Relaxed structures: F-43m ScNiSb(100) on Fm-3m SrS(100)

2 cells of ScNiSb(100) on 2 of SrS(100), with [001] along [001]; the film is strained by −0.7% and −0.7% in the plane and +0.5% along its normal. The learned potential PET-MAD placed the film on the substrate, for up to three pairs of terminations. DFT then relaxed up to 6 Å on each side of the interface, with the rest of the substrate held and the rest of the film rigid, and the same atoms of each slab alone.

The interface (16 Ni, 12 S, 16 Sb, 16 Sc and 12 Sr atoms), relaxed in r2SCAN+rVV10:
72
Lattice="4.2603 4.2603 0 -4.2603 4.2603 0 0 0 53.76" pbc="T T F"
S 0.004 0.003 6.592
Sr -2.126 2.133 6.638
S 0.004 4.264 6.592
Sr -2.126 6.393 6.638
S -2.127 2.134 9.595
S 2.133 2.134 9.595
Sr -4.255 4.264 9.579
Sr 0.005 4.264 9.579
S 0 0 12.602
Sr -2.13 2.13 12.602
Sr 2.13 2.13 12.602
S 0 4.26 12.602
Sr 0 0 15.614
S -2.13 2.13 15.614
S 2.13 2.13 15.614
Sr 0 4.26 15.614
S 0.002 0.029 18.604
S 0.002 4.222 18.604
Sr -2.088 6.386 18.63
Sr 2.092 6.386 18.63
Sr 0.004 0.172 21.545
Sr 0.004 4.068 21.544
S -1.942 6.38 21.768
S 1.95 6.38 21.768
Ni 0.006 6.378 23.282
Sc -2.047 2.117 24.551
Sc 2.058 2.117 24.55
Sb 0.005 4.278 24.745
Sb 0.005 8.478 24.746
Ni -2.125 4.247 26.198
Ni 2.135 4.247 26.198
Sc 0.005 4.252 27.729
Sb -2.131 6.377 27.692
Sb 2.142 6.377 27.692
Sc 0.006 8.501 27.729
Ni 0.005 2.116 29.226
Ni 0.005 6.376 29.226
Sb 0.007 4.247 30.751
Sc -2.124 6.377 30.751
Sc 2.137 6.377 30.751
Sb 0.008 8.507 30.751
Ni -2.125 4.246 32.275
Ni 2.136 4.246 32.275
Sc 0.007 4.247 33.8
Sb -2.123 6.377 33.8
Sb 2.138 6.377 33.8
Sc 0.007 8.507 33.8
Ni 0.005 2.116 35.324
Ni 0.005 6.376 35.324
Sb 0.007 4.247 36.85
Sc -2.124 6.377 36.849
Sc 2.137 6.377 36.849
Sb 0.008 8.507 36.85
Ni -2.125 4.246 38.373
Ni 2.136 4.246 38.373
Sc 0.007 4.247 39.899
Sb -2.123 6.377 39.899
Sb 2.138 6.377 39.899
Sc 0.007 8.507 39.899
Ni 0.005 2.116 41.422
Ni 0.005 6.376 41.422
Sb 0.006 4.252 42.913
Sc -2.124 6.38 42.944
Sc 2.139 6.379 42.945
Sb 0.007 8.506 42.914
Ni -2.124 4.251 44.418
Ni 2.136 4.251 44.419
Sc 0.01 4.262 45.909
Sc 0.009 8.507 45.913
Sb -2.057 6.383 46.037
Sb 2.072 6.386 46.036
Ni 0.005 2.121 47.18

The strained slab of F-43m ScNiSb(100) alone (16 Ni, 16 Sb and 16 Sc atoms), relaxed in r2SCAN+rVV10:
48
Lattice="4.2603 4.2603 0 -4.2603 4.2603 0 0 0 38.4" pbc="T T F"
Ni 0.011 6.37 7.364
Sb 0.009 0.044 8.48
Sb 0.009 4.177 8.48
Sc -2.103 2.111 8.601
Sc -2.14 6.371 8.601
Ni -2.121 4.24 10.095
Ni 2.139 4.24 10.095
Sc 0.009 4.249 11.571
Sb -2.126 6.371 11.6
Sb 2.144 6.371 11.6
Sc 0.009 8.492 11.571
Ni 0.009 2.11 13.102
Ni 0.009 6.37 13.102
Sb 0.011 4.241 14.628
Sc -2.12 6.371 14.628
Sc 2.14 6.371 14.628
Sb 0.011 8.501 14.628
Ni -2.121 4.24 16.152
Ni 2.139 4.24 16.152
Sc 0.01 4.241 17.677
Sb -2.119 6.371 17.677
Sb 2.141 6.371 17.677
Sc 0.01 8.501 17.677
Ni 0.009 2.11 19.201
Ni 0.009 6.37 19.201
Sb 0.011 4.241 20.727
Sc -2.12 6.371 20.726
Sc 2.14 6.371 20.726
Sb 0.011 8.501 20.727
Ni -2.121 4.24 22.25
Ni 2.139 4.24 22.25
Sc 0.01 4.241 23.776
Sb -2.119 6.371 23.776
Sb 2.141 6.371 23.776
Sc 0.01 8.501 23.776
Ni 0.009 2.11 25.299
Ni 0.009 6.37 25.299
Sb 0.01 4.246 26.79
Sc -2.12 6.375 26.821
Sc 2.142 6.374 26.821
Sb 0.011 8.5 26.791
Ni -2.121 4.245 28.294
Ni 2.14 4.245 28.296
Sc 0.014 4.256 29.786
Sc 0.012 8.502 29.79
Sb -2.054 6.377 29.914
Sb 2.075 6.381 29.913
Ni 0.008 2.115 31.056
